Relaxed structures from a DFT study of these cases:
- the reaction C3H9OSi* + H2O → C3H10OSi + OH* at a full inhibitor layer of (dimethylamino)trimethylsilane (bound by SiMe3(NMe2) + H* → SiC3H9* + C2H7N; 2.8 per nm²) on Cu2O(100) with 5.6 bridging OH per nm² (a model of copper's native oxide)
- the reaction C3H9Si* + H2O → C3H10OSi + H* at a full inhibitor layer of (dimethylamino)trimethylsilane (bound by SiMe3(NMe2) + H* → SiC3H9* + C2H7N; 2.8 per nm²) on Cu2O(100) with 5.6 bridging OH per nm² (a model of copper's native oxide)
- H2O adsorbed on a full inhibitor layer of (dimethylamino)trimethylsilane (bound by SiMe3(NMe2) + H* → SiC3H9* + C2H7N; 2.8 per nm²) on Cu2O(100) with 5.6 bridging OH per nm² (a model of copper's native oxide)

They can include metastable forms and reference structures, such as a clean host or a free molecule. Learned potentials proposed many of the starting structures, and made any amorphous part.

A slab (C12Cu64H50O41Si4), relaxed in r2SCAN+rVV10 with the first 56 atoms held:
171
Lattice="11.9648 0 0 0 11.9648 0 0 0 27.5" pbc="T T F"
H 2.984 0.804 6.008
H 8.967 0.816 6.012
H 5.975 3.802 6.002
H 11.955 3.81 6.005
H 2.991 6.791 6.003
H 8.97 6.787 6
H 5.982 9.79 6.003
H 11.963 9.783 6.015
O 5.976 2.989 6.521
O 11.957 2.994 6.521
O 2.989 5.976 6.522
O 8.971 5.975 6.521
O 5.98 8.975 6.521
O 11.962 8.967 6.53
O 2.984 11.954 6.526
O 8.966 11.963 6.525
Cu 1.565 0.014 7.71
Cu 4.402 0.014 7.711
Cu 7.549 0.019 7.711
Cu 10.384 0.017 7.71
Cu 1.411 3.013 7.706
Cu 4.558 3.011 7.706
Cu 7.394 3.013 7.707
Cu 10.54 3.014 7.707
Cu 1.57 6.001 7.706
Cu 4.406 5.999 7.708
Cu 7.552 5.999 7.706
Cu 10.388 6.001 7.708
Cu 1.416 8.988 7.714
Cu 4.563 8.997 7.706
Cu 7.397 8.995 7.708
Cu 10.542 8.988 7.713
O 5.975 0.001 8.656
O 2.984 2.989 8.651
O 8.967 2.991 8.653
O 5.98 5.982 8.652
O 11.962 5.983 8.652
O 2.992 8.972 8.655
O 8.968 8.971 8.656
O 11.957 11.963 8.655
Cu 2.983 1.487 9.713
Cu 5.978 1.505 9.71
Cu 8.969 1.488 9.714
Cu 11.959 1.503 9.708
Cu 2.985 4.491 9.708
Cu 5.98 4.481 9.716
Cu 8.97 4.493 9.71
Cu 11.96 4.482 9.714
Cu 2.989 7.469 9.715
Cu 5.978 7.486 9.708
Cu 8.969 7.469 9.718
Cu 11.961 7.485 9.71
Cu 2.986 10.476 9.71
Cu 5.977 10.463 9.717
Cu 8.969 10.476 9.71
Cu 11.958 10.46 9.715
O 5.909 2.986 10.796
O 11.881 2.99 10.78
O 3.125 5.977 10.789
O 8.951 5.981 10.799
O 0.069 8.97 10.791
O 5.99 8.968 10.78
O 2.979 11.963 10.791
O 8.927 11.963 10.788
Cu 10.365 2.984 11.824
Cu 1.62 5.998 11.84
Cu 10.507 6.026 11.797
Cu 1.577 8.962 11.848
Cu 7.5 8.973 11.813
Cu 10.529 8.998 11.841
Cu 1.465 11.96 11.839
Cu 10.432 11.954 11.843
Cu 7.447 0.036 11.884
Cu 1.401 3.01 11.85
Cu 4.429 2.988 11.895
Cu 7.385 2.993 11.879
Cu 4.589 5.885 11.923
Cu 7.506 5.865 11.947
Cu 4.534 8.967 11.887
Cu 4.453 11.957 11.892
O 0.078 6.038 12.835
O 2.889 3.02 12.911
O 8.883 3.032 12.924
O 9 9.02 12.858
O 11.93 11.956 12.908
O 5.954 0.012 12.959
O 3.053 8.966 12.955
O 6.041 5.717 13.059
Cu 9.254 4.659 13.723
Cu 2.747 1.442 13.837
Cu 9 1.446 13.837
Cu 11.818 1.616 13.777
Cu 11.905 4.474 13.796
Cu 9.155 7.453 13.788
Cu 0.203 7.599 13.803
Cu 6.129 10.357 13.81
Cu 2.835 10.562 13.843
Cu 8.997 10.58 13.827
Cu 3.026 4.575 13.885
Cu 3.125 7.375 13.875
Cu 6.143 7.373 13.854
Cu 0.108 10.401 13.88
Cu 5.603 1.47 14.014
Cu 5.69 4.182 14.098
O 11.611 3.055 14.933
O 6.323 8.879 14.903
O 2.509 0.016 14.989
O 9.022 0.027 15.021
O 9.366 6.059 14.991
O 0.363 8.98 15.023
O 3.168 5.976 15.095
O 5.263 2.755 15.286
H 10.243 6.085 15.395
H 9.876 0.034 15.474
H 4.054 5.92 15.48
H 3.171 0.068 15.689
H 7.973 5.334 15.729
H 7.666 3.835 15.832
O 7.237 4.698 15.853
H 9.604 8.353 16.311
H 3.702 9.84 16.281
H 11.905 0.476 16.419
H 2.258 2.907 16.375
H 0.26 6.323 16.41
H 3.7 8.104 16.541
Si 6.028 8.969 16.532
H 6.709 11.359 16.535
H 7.729 1.634 16.605
Si 11.783 2.955 16.575
Si 0.074 8.793 16.642
H 9.921 10.031 16.727
H 1.713 4.52 16.796
C 4.19 9.035 16.84
H 4.61 0.127 16.91
Si 5.389 2.499 16.919
C 10.212 9.001 16.95
C 1.552 3.46 17.003
H 6.205 6.548 17.017
H 1.738 7.011 17.024
H 1.483 10.805 17.026
H 10.355 1.01 17.14
C 11.433 1.196 17.096
H 9.522 3.814 17.086
C 0.651 7.08 17.098
H 7.771 7.327 17.207
C 6.843 10.504 17.201
H 3.246 1.226 17.279
H 10.7 5.105 17.333
H 7.917 10.362 17.312
C 4.313 1.045 17.425
C 7.145 2.059 17.43
C 10.529 4.035 17.442
H 4.012 4.525 17.372
C 6.7 7.453 17.373
C 0.997 10.061 17.66
H 7.67 2.932 17.822
C 4.843 4.014 17.862
H 3.984 9.196 17.901
H 1.807 3.275 18.05
H 5.672 4.713 17.963
H 9.946 8.801 17.992
H 11.831 1.002 18.096
H 0.357 6.802 18.113
H 7.137 1.303 18.218
H 6.431 10.767 18.179
H 1.769 9.586 18.266
H 0.317 10.588 18.332
H 4.46 0.852 18.493
H 10.546 3.816 18.514
H 6.533 7.514 18.453
H 4.505 3.739 18.865

A slab (C12Cu64H48O40Si4), relaxed in r2SCAN+rVV10 with the first 56 atoms held:
168
Lattice="11.9648 0 0 0 11.9648 0 0 0 27.5" pbc="T T F"
H 2.984 0.804 6.008
H 8.967 0.816 6.012
H 5.975 3.802 6.002
H 11.955 3.81 6.005
H 2.991 6.791 6.003
H 8.97 6.787 6
H 5.982 9.79 6.003
H 11.963 9.783 6.015
O 5.976 2.989 6.521
O 11.957 2.994 6.521
O 2.989 5.976 6.522
O 8.971 5.975 6.521
O 5.98 8.975 6.521
O 11.962 8.967 6.53
O 2.984 11.954 6.526
O 8.966 11.963 6.525
Cu 1.565 0.014 7.71
Cu 4.402 0.014 7.711
Cu 7.549 0.019 7.711
Cu 10.384 0.017 7.71
Cu 1.411 3.013 7.706
Cu 4.558 3.011 7.706
Cu 7.394 3.013 7.707
Cu 10.54 3.014 7.707
Cu 1.57 6.001 7.706
Cu 4.406 5.999 7.708
Cu 7.552 5.999 7.706
Cu 10.388 6.001 7.708
Cu 1.416 8.988 7.714
Cu 4.563 8.997 7.706
Cu 7.397 8.995 7.708
Cu 10.542 8.988 7.713
O 5.975 0.001 8.656
O 2.984 2.989 8.651
O 8.967 2.991 8.653
O 5.98 5.982 8.652
O 11.962 5.983 8.652
O 2.992 8.972 8.655
O 8.968 8.971 8.656
O 11.957 11.963 8.655
Cu 2.983 1.487 9.713
Cu 5.978 1.505 9.71
Cu 8.969 1.488 9.714
Cu 11.959 1.503 9.708
Cu 2.985 4.491 9.708
Cu 5.98 4.481 9.716
Cu 8.97 4.493 9.71
Cu 11.96 4.482 9.714
Cu 2.989 7.469 9.715
Cu 5.978 7.486 9.708
Cu 8.969 7.469 9.718
Cu 11.961 7.485 9.71
Cu 2.986 10.476 9.71
Cu 5.977 10.463 9.717
Cu 8.969 10.476 9.71
Cu 11.958 10.46 9.715
O 5.954 2.991 10.79
O 11.874 2.989 10.785
O 3.005 5.976 10.791
O 8.971 5.98 10.789
O 0.048 8.968 10.792
O 5.992 8.97 10.786
O 3.009 11.963 10.792
O 8.978 11.962 10.795
Cu 4.447 2.998 11.841
Cu 1.556 8.953 11.845
Cu 7.484 9.007 11.849
Cu 1.52 0.002 11.874
Cu 4.507 0.003 11.869
Cu 7.502 0.009 11.894
Cu 1.398 2.991 11.851
Cu 7.417 2.965 11.892
Cu 10.379 2.965 11.858
Cu 1.512 5.953 11.866
Cu 4.497 5.967 11.875
Cu 7.485 5.97 11.871
Cu 10.47 5.99 11.855
Cu 4.518 8.955 11.874
Cu 10.522 9.002 11.858
Cu 10.477 11.94 11.869
O 2.92 3.011 12.865
O 0.005 5.947 12.923
O 5.997 5.959 12.947
O 3.033 8.941 12.942
O 8.999 9.067 12.879
O 0.018 11.934 12.935
O 6.001 0.021 12.955
O 8.902 2.944 12.959
Cu 3.026 1.453 13.818
Cu 11.773 4.356 13.829
Cu 8.959 4.578 13.806
Cu 8.984 7.492 13.802
Cu 0.25 10.352 13.847
Cu 3.058 10.554 13.832
Cu 9.015 1.374 13.911
Cu 11.797 1.527 13.889
Cu 5.918 1.6 13.9
Cu 5.919 4.404 13.927
Cu 3.001 4.548 13.854
Cu 3.047 7.356 13.88
Cu 0.237 7.499 13.871
Cu 6.008 7.559 13.858
Cu 6.004 10.42 13.917
Cu 9.036 10.58 13.905
O 8.969 6.05 14.934
O 3.079 0.039 14.995
O 11.536 2.955 15.017
O 0.533 8.926 14.989
O 5.823 2.996 15.109
O 3.027 5.931 15.071
O 6.015 8.972 15.052
O 9.077 11.946 15.142
H 3.934 0.052 15.446
H 3.871 5.902 15.541
H 9.784 6.033 15.451
H 9.931 11.962 15.595
H 8.603 3.625 16.315
H 9.846 9.251 16.393
H 7.439 0.729 16.541
H 2.238 3.427 16.533
H 11.852 5.555 16.452
H 5.924 6.426 16.463
H 3.44 9.718 16.504
Si 0.321 9.006 16.631
H 0.06 11.449 16.582
H 1.861 1.708 16.702
Si 6.274 2.924 16.703
Si 11.775 3.086 16.651
Si 5.767 8.895 16.685
H 7.641 5.009 16.804
H 1.673 6.931 16.849
H 5.731 0.532 16.934
H 10.237 7.607 16.901
H 1.73 11.046 16.899
C 1.585 2.711 17.04
C 7.803 3.946 16.988
C 10.505 8.657 17.033
C 6.615 1.145 17.127
H 9.665 1.824 17.104
C 11.373 4.846 17.136
H 10.295 5.019 17.142
H 4.344 6.909 17.137
C 5.418 7.114 17.148
H 7.7 10.381 17.144
C 0.705 10.758 17.136
H 4.49 10.993 17.134
C 4.287 9.921 17.163
H 4.451 4.47 17.443
C 1.42 7.77 17.502
C 10.641 1.923 17.581
C 7.257 9.499 17.612
H 11.071 0.929 17.696
H 8.02 8.723 17.66
C 4.899 3.541 17.799
H 2.355 8.22 17.833
H 4.104 2.8 17.878
H 8.159 3.823 18.015
H 1.782 2.778 18.113
H 11.743 5.071 18.14
H 10.283 8.921 18.071
H 6.858 1.03 18.188
H 5.776 6.885 18.156
H 3.982 9.692 18.189
H 0.534 10.919 18.204
H 0.913 7.371 18.384
H 10.469 2.314 18.588
H 6.982 9.764 18.638
H 5.285 3.729 18.806

A slab (C9Cu64H40O40Si3), relaxed in r2SCAN+rVV10 with the first 56 atoms held:
156
Lattice="11.9648 0 0 0 11.9648 0 0 0 27.5" pbc="T T F"
H 2.984 0.804 6.008
H 8.967 0.816 6.012
H 5.975 3.802 6.002
H 11.955 3.81 6.005
H 2.991 6.791 6.003
H 8.97 6.787 6
H 5.982 9.79 6.003
H 11.963 9.783 6.015
O 5.976 2.989 6.521
O 11.957 2.994 6.521
O 2.989 5.976 6.522
O 8.971 5.975 6.521
O 5.98 8.975 6.521
O 11.962 8.967 6.53
O 2.984 11.954 6.526
O 8.966 11.963 6.525
Cu 1.565 0.014 7.71
Cu 4.402 0.014 7.711
Cu 7.549 0.019 7.711
Cu 10.384 0.017 7.71
Cu 1.411 3.013 7.706
Cu 4.558 3.011 7.706
Cu 7.394 3.013 7.707
Cu 10.54 3.014 7.707
Cu 1.57 6.001 7.706
Cu 4.406 5.999 7.708
Cu 7.552 5.999 7.706
Cu 10.388 6.001 7.708
Cu 1.416 8.988 7.714
Cu 4.563 8.997 7.706
Cu 7.397 8.995 7.708
Cu 10.542 8.988 7.713
O 5.975 0.001 8.656
O 2.984 2.989 8.651
O 8.967 2.991 8.653
O 5.98 5.982 8.652
O 11.962 5.983 8.652
O 2.992 8.972 8.655
O 8.968 8.971 8.656
O 11.957 11.963 8.655
Cu 2.983 1.487 9.713
Cu 5.978 1.505 9.71
Cu 8.969 1.488 9.714
Cu 11.959 1.503 9.708
Cu 2.985 4.491 9.708
Cu 5.98 4.481 9.716
Cu 8.97 4.493 9.71
Cu 11.96 4.482 9.714
Cu 2.989 7.469 9.715
Cu 5.978 7.486 9.708
Cu 8.969 7.469 9.718
Cu 11.961 7.485 9.71
Cu 2.986 10.476 9.71
Cu 5.977 10.463 9.717
Cu 8.969 10.476 9.71
Cu 11.958 10.46 9.715
O 5.98 2.99 10.791
O 11.886 2.99 10.783
O 2.974 5.975 10.79
O 8.969 5.979 10.791
O 0.02 8.97 10.795
O 6.041 8.971 10.788
O 2.98 11.963 10.791
O 8.971 11.962 10.792
Cu 1.408 3 11.85
Cu 4.459 2.994 11.825
Cu 1.548 8.955 11.822
Cu 4.546 8.951 11.847
Cu 1.486 -0.001 11.868
Cu 7.449 2.982 11.891
Cu 10.403 2.983 11.867
Cu 1.482 5.982 11.869
Cu 4.479 5.972 11.852
Cu 7.481 5.968 11.869
Cu 10.447 6.019 11.881
Cu 7.521 8.983 11.879
Cu 10.518 8.981 11.9
Cu 10.45 11.938 11.883
Cu 4.488 11.955 11.851
Cu 7.489 11.958 11.88
O 2.934 3.008 12.858
O 5.978 5.961 12.923
O 11.948 6.021 12.94
O 3.045 8.935 12.894
O 5.984 11.949 12.931
O 11.953 11.936 12.943
O 8.933 2.974 12.969
O 9.015 8.999 12.954
Cu 3.01 1.444 13.804
Cu 11.824 4.412 13.816
Cu 3.009 4.548 13.845
Cu 0.287 10.363 13.845
Cu 3.054 10.54 13.8
Cu 8.893 1.4 13.916
Cu 11.827 1.539 13.885
Cu 5.928 1.557 13.879
Cu 5.919 4.389 13.876
Cu 8.884 4.565 13.888
Cu 3.055 7.358 13.852
Cu 8.858 7.423 13.879
Cu 5.981 7.539 13.869
Cu 0.297 7.553 13.896
Cu 5.968 10.384 13.898
Cu 8.916 10.551 13.923
O 3.034 0.02 14.97
O 11.673 2.996 14.99
O 0.662 8.972 15.007
O 5.894 2.974 15.069
O 3.038 5.938 15.055
O 8.768 6 15.051
O 5.936 8.952 15.053
O 8.797 11.955 15.114
H 3.861 0.02 15.468
H 5.053 2.969 15.544
H 3.885 5.926 15.52
H 9.555 6.016 15.609
H 9.559 0.023 15.705
H 9.976 9.121 16.326
H 11.866 5.599 16.397
H 0.09 11.508 16.504
Si 11.835 3.125 16.629
Si 0.44 9.08 16.645
H 1.911 1.731 16.706
H 2.299 3.459 16.672
H 5.938 6.465 16.722
Si 5.813 8.929 16.7
H 3.641 10.148 16.653
H 10.475 7.542 16.938
H 9.583 2.213 17.046
H 1.728 6.994 17.002
C 10.648 8.617 17.027
H 1.739 11.183 16.979
C 1.624 2.709 17.101
C 11.431 4.888 17.108
H 10.346 5.029 17.141
H 4.267 6.998 17.064
H 7.874 10.245 17.055
C 0.709 10.859 17.133
H 4.996 11.216 17.079
C 5.322 7.209 17.242
C 4.567 10.218 17.224
H 10.801 0.96 17.356
H 8.135 8.529 17.394
C 10.578 2.023 17.461
C 1.615 7.94 17.535
C 7.429 9.351 17.5
H 2.606 8.383 17.638
H 10.357 8.913 18.038
H 11.819 5.141 18.098
H 1.773 2.7 18.184
H 0.438 11.038 18.177
H 5.496 7.08 18.314
H 4.318 10.132 18.285
H 10.534 2.234 18.533
H 1.242 7.723 18.54
H 7.289 9.537 18.569

A slab (C9Cu64H40O40Si3), relaxed in r2SCAN+rVV10 with the first 56 atoms held:
156
Lattice="11.9648 0 0 0 11.9648 0 0 0 27.5" pbc="T T F"
H 2.984 0.804 6.008
H 8.967 0.816 6.012
H 5.975 3.802 6.002
H 11.955 3.81 6.005
H 2.991 6.791 6.003
H 8.97 6.787 6
H -0.001 9.783 6.015
H 5.982 9.79 6.003
O 5.976 2.989 6.521
O 11.957 2.994 6.521
O 2.989 5.976 6.522
O 8.971 5.975 6.521
O 5.98 8.975 6.521
O 11.962 8.967 6.53
O 2.984 11.954 6.526
O 8.966 11.963 6.525
Cu 1.565 0.014 7.71
Cu 4.402 0.014 7.711
Cu 7.549 0.019 7.712
Cu 10.384 0.017 7.71
Cu 1.411 3.013 7.706
Cu 4.558 3.011 7.706
Cu 7.394 3.013 7.707
Cu 10.54 3.014 7.707
Cu 1.57 6.001 7.706
Cu 4.406 5.999 7.708
Cu 7.552 5.999 7.706
Cu 10.388 6.001 7.708
Cu 1.416 8.988 7.714
Cu 4.563 8.997 7.706
Cu 7.397 8.995 7.708
Cu 10.542 8.988 7.713
O 5.975 0.001 8.656
O 2.984 2.988 8.651
O 8.967 2.99 8.653
O 5.98 5.982 8.652
O 11.962 5.983 8.652
O 2.992 8.972 8.655
O 8.968 8.971 8.656
O 11.957 11.963 8.655
Cu 2.983 1.487 9.714
Cu 5.978 1.505 9.71
Cu 8.969 1.488 9.714
Cu 11.958 1.503 9.708
Cu 2.985 4.491 9.708
Cu 5.98 4.481 9.716
Cu 8.97 4.493 9.71
Cu 11.96 4.482 9.714
Cu 2.989 7.469 9.715
Cu 5.978 7.486 9.708
Cu 8.969 7.469 9.718
Cu 11.961 7.485 9.71
Cu 2.986 10.476 9.71
Cu 5.977 10.464 9.717
Cu 8.969 10.476 9.71
Cu 11.958 10.46 9.715
O 5.983 2.99 10.789
O 11.901 2.989 10.782
O 2.997 5.976 10.789
O 8.957 5.979 10.792
O 0.02 8.97 10.796
O 6.032 8.972 10.79
O 2.97 11.963 10.789
O 8.963 11.962 10.793
Cu 1.43 3.008 11.842
Cu 4.473 3.011 11.833
Cu 1.546 8.946 11.829
Cu 7.46 2.982 11.877
Cu 10.418 2.98 11.863
Cu 1.5 5.969 11.859
Cu 4.491 5.98 11.867
Cu 7.475 5.985 11.879
Cu 10.445 6.002 11.868
Cu 4.541 8.952 11.857
Cu 7.514 8.984 11.879
Cu 10.512 8.978 11.895
Cu 10.443 11.932 11.882
Cu 1.474 11.962 11.862
Cu 4.473 11.96 11.852
Cu 7.477 11.961 11.876
O 2.95 3.041 12.859
O 5.983 5.994 12.949
O 11.955 5.979 12.914
O 3.041 8.925 12.905
O 11.945 11.924 12.941
O 5.969 11.96 12.926
O 8.944 2.973 12.957
O 9.01 8.997 12.952
Cu 2.975 1.471 13.792
Cu 11.844 4.385 13.82
Cu 0.243 10.341 13.842
Cu 3.02 10.537 13.795
Cu 8.92 1.398 13.906
Cu 11.842 1.524 13.89
Cu 5.964 1.568 13.875
Cu 5.98 4.411 13.882
Cu 3.015 4.57 13.86
Cu 8.916 4.562 13.882
Cu 3.068 7.361 13.881
Cu 8.906 7.415 13.877
Cu 0.257 7.509 13.884
Cu 6.007 7.567 13.903
Cu 6.002 10.406 13.905
Cu 8.927 10.551 13.922
O 2.952 0.034 14.935
O 11.704 2.976 15.003
O 0.571 8.934 14.998
O 5.915 2.987 15.061
O 3.055 5.946 15.084
O 8.851 5.991 15.055
O 6.021 8.988 15.078
O 8.839 11.961 15.115
H 3.741 0.054 15.491
H 3.902 5.902 15.547
H 6.713 2.98 15.604
H 9.666 6.005 15.574
H 9.621 0.021 15.68
H 0.006 5.573 16.387
H 9.905 8.967 16.365
H 3.61 10.135 16.549
H 11.876 11.441 16.522
Si 11.88 3.103 16.642
Si 0.378 9.035 16.639
H 1.891 1.628 16.734
H 2.367 3.328 16.693
Si 5.834 9.021 16.72
H 6.068 6.569 16.824
H 1.606 11.185 16.859
H 9.604 2.241 17.038
H 1.729 6.987 17.001
H 10.475 7.435 17.039
H 4.897 11.276 17.007
C 1.648 2.621 17.119
C 11.525 4.879 17.107
H 10.444 5.046 17.142
H 4.364 7.035 17.068
C 10.61 8.518 17.07
H 7.845 10.421 17.051
C 0.606 10.825 17.102
C 4.507 10.262 17.157
C 5.399 7.298 17.295
H 10.787 0.983 17.433
C 10.584 2.053 17.486
C 1.614 7.946 17.511
H 2.596 8.414 17.56
H 8.121 8.766 17.612
C 7.39 9.571 17.568
H 11.921 5.135 18.093
H 10.336 8.851 18.075
H 1.786 2.611 18.204
H 4.217 10.188 18.209
H 0.415 11.007 18.163
H 5.523 7.205 18.378
H 10.518 2.312 18.546
H 1.287 7.75 18.536
H 7.168 9.879 18.594

A slab (C12Cu64H48O40Si4), relaxed in r2SCAN+rVV10 with the first 56 atoms held:
168
Lattice="11.9648 0 0 0 11.9648 0 0 0 27.5" pbc="T T F"
H 2.984 0.804 6.008
H 8.967 0.816 6.012
H 5.975 3.802 6.002
H 11.955 3.81 6.005
H 2.991 6.791 6.003
H 8.97 6.787 6
H 5.982 9.79 6.003
H 11.963 9.783 6.015
O 5.976 2.989 6.521
O 11.957 2.994 6.521
O 2.989 5.976 6.522
O 8.971 5.975 6.521
O 5.98 8.975 6.521
O 11.962 8.967 6.53
O 2.984 11.954 6.526
O 8.966 11.963 6.525
Cu 1.565 0.014 7.71
Cu 4.402 0.014 7.711
Cu 7.549 0.019 7.711
Cu 10.384 0.017 7.71
Cu 1.411 3.013 7.706
Cu 4.558 3.011 7.706
Cu 7.394 3.013 7.707
Cu 10.54 3.014 7.707
Cu 1.57 6.001 7.706
Cu 4.406 5.999 7.708
Cu 7.552 5.999 7.706
Cu 10.388 6.001 7.708
Cu 1.416 8.988 7.714
Cu 4.563 8.997 7.706
Cu 7.397 8.995 7.708
Cu 10.542 8.988 7.713
O 5.975 0.001 8.656
O 2.984 2.989 8.651
O 8.967 2.991 8.653
O 5.98 5.982 8.652
O 11.962 5.983 8.652
O 2.992 8.972 8.655
O 8.968 8.971 8.656
O 11.957 11.963 8.655
Cu 2.983 1.487 9.713
Cu 5.978 1.505 9.71
Cu 8.969 1.488 9.714
Cu 11.959 1.503 9.708
Cu 2.985 4.491 9.708
Cu 5.98 4.481 9.716
Cu 8.97 4.493 9.71
Cu 11.96 4.482 9.714
Cu 2.989 7.469 9.715
Cu 5.978 7.486 9.708
Cu 8.969 7.469 9.718
Cu 11.961 7.485 9.71
Cu 2.986 10.476 9.71
Cu 5.977 10.463 9.717
Cu 8.969 10.476 9.71
Cu 11.958 10.46 9.715
O 5.893 2.989 10.785
O 11.875 2.991 10.781
O 3.01 5.978 10.79
O 8.948 5.977 10.793
O 0.073 8.97 10.792
O 6.057 8.97 10.79
O 2.965 11.963 10.792
O 8.992 11.962 10.791
Cu 4.379 2.99 11.828
Cu 10.363 2.981 11.827
Cu 1.584 8.984 11.847
Cu 7.567 8.953 11.846
Cu 1.484 0.008 11.886
Cu 1.381 3.008 11.868
Cu 7.363 2.965 11.871
Cu 1.517 5.989 11.864
Cu 4.495 5.994 11.882
Cu 7.465 5.96 11.886
Cu 10.447 6.015 11.862
Cu 4.583 8.986 11.879
Cu 10.564 8.951 11.881
Cu 4.464 11.926 11.862
Cu 10.478 11.938 11.882
Cu 7.498 11.951 11.865
O 8.87 2.95 12.901
O 2.885 3.018 12.902
O 0.001 6.031 12.907
O 9.061 8.924 12.925
O 3.081 9.013 12.923
O 5.982 11.913 12.907
O 5.981 5.967 12.976
O 11.963 11.963 12.976
Cu 2.887 1.441 13.842
Cu 8.988 1.37 13.833
Cu 5.74 1.508 13.838
Cu 8.871 4.527 13.84
Cu 11.727 4.468 13.833
Cu 3.005 4.598 13.832
Cu 11.759 1.607 13.854
Cu 5.772 4.361 13.858
Cu 8.948 7.35 13.869
Cu 3.083 7.432 13.859
Cu 6.191 7.541 13.907
Cu 0.247 7.572 13.874
Cu 0.215 10.393 13.912
Cu 6.225 10.369 13.87
Cu 9.062 10.504 13.861
Cu 2.97 10.586 13.869
O 2.805 0.042 15.047
O 5.46 2.922 14.983
O 11.452 3.05 14.975
O 8.779 5.927 15.043
O 3.067 6.005 15.035
O 0.537 8.969 15.042
O 6.51 8.968 15.036
O 9.048 11.93 15.039
H 9.884 0.015 15.52
H 3.902 5.954 15.519
H 3.558 0.101 15.649
H 9.524 5.87 15.653
H 2.122 2.561 16.346
H 8.096 3.409 16.338
H 7.87 1.672 16.541
H 1.892 4.3 16.517
H 9.933 7.999 16.515
H 3.956 8.194 16.517
H 9.948 9.751 16.539
H 3.947 9.947 16.54
Si 5.724 2.876 16.615
Si 11.713 3.098 16.608
H 0.949 6.485 16.638
H 6.937 11.445 16.631
Si 0.291 8.883 16.68
Si 6.268 9.05 16.674
H 11.584 0.647 16.814
H 5.59 5.327 16.825
H 7.271 6.778 16.779
H 1.313 11.147 16.794
H 5.081 0.497 16.91
C 7.547 2.651 16.906
C 1.57 3.327 16.9
H 11.058 5.474 16.894
C 10.415 8.864 16.98
C 4.427 9.068 16.979
H 10.025 1.397 17.234
H 4.033 4.573 17.246
C 11.109 1.488 17.327
H 3.71 1.566 17.298
H 9.694 4.399 17.291
C 5.118 4.484 17.337
C 1.07 7.318 17.333
C 7.049 10.614 17.33
C 4.791 1.444 17.373
C 10.774 4.528 17.363
H 2.142 7.445 17.484
C 7.035 7.56 17.506
C 1.055 10.371 17.519
H 8.12 10.483 17.487
H 7.827 2.735 17.96
H 1.848 3.263 17.955
H 7.97 7.829 17.999
H 10.174 8.853 18.046
H 4.191 9.052 18.047
H 1.977 10.095 18.033
H 0.625 7.034 18.291
H 6.368 7.137 18.26
H 0.377 10.804 18.257
H 6.599 10.903 18.284
H 5.039 1.354 18.435
H 11.362 1.398 18.387
H 5.372 4.571 18.397
H 11.024 4.626 18.424
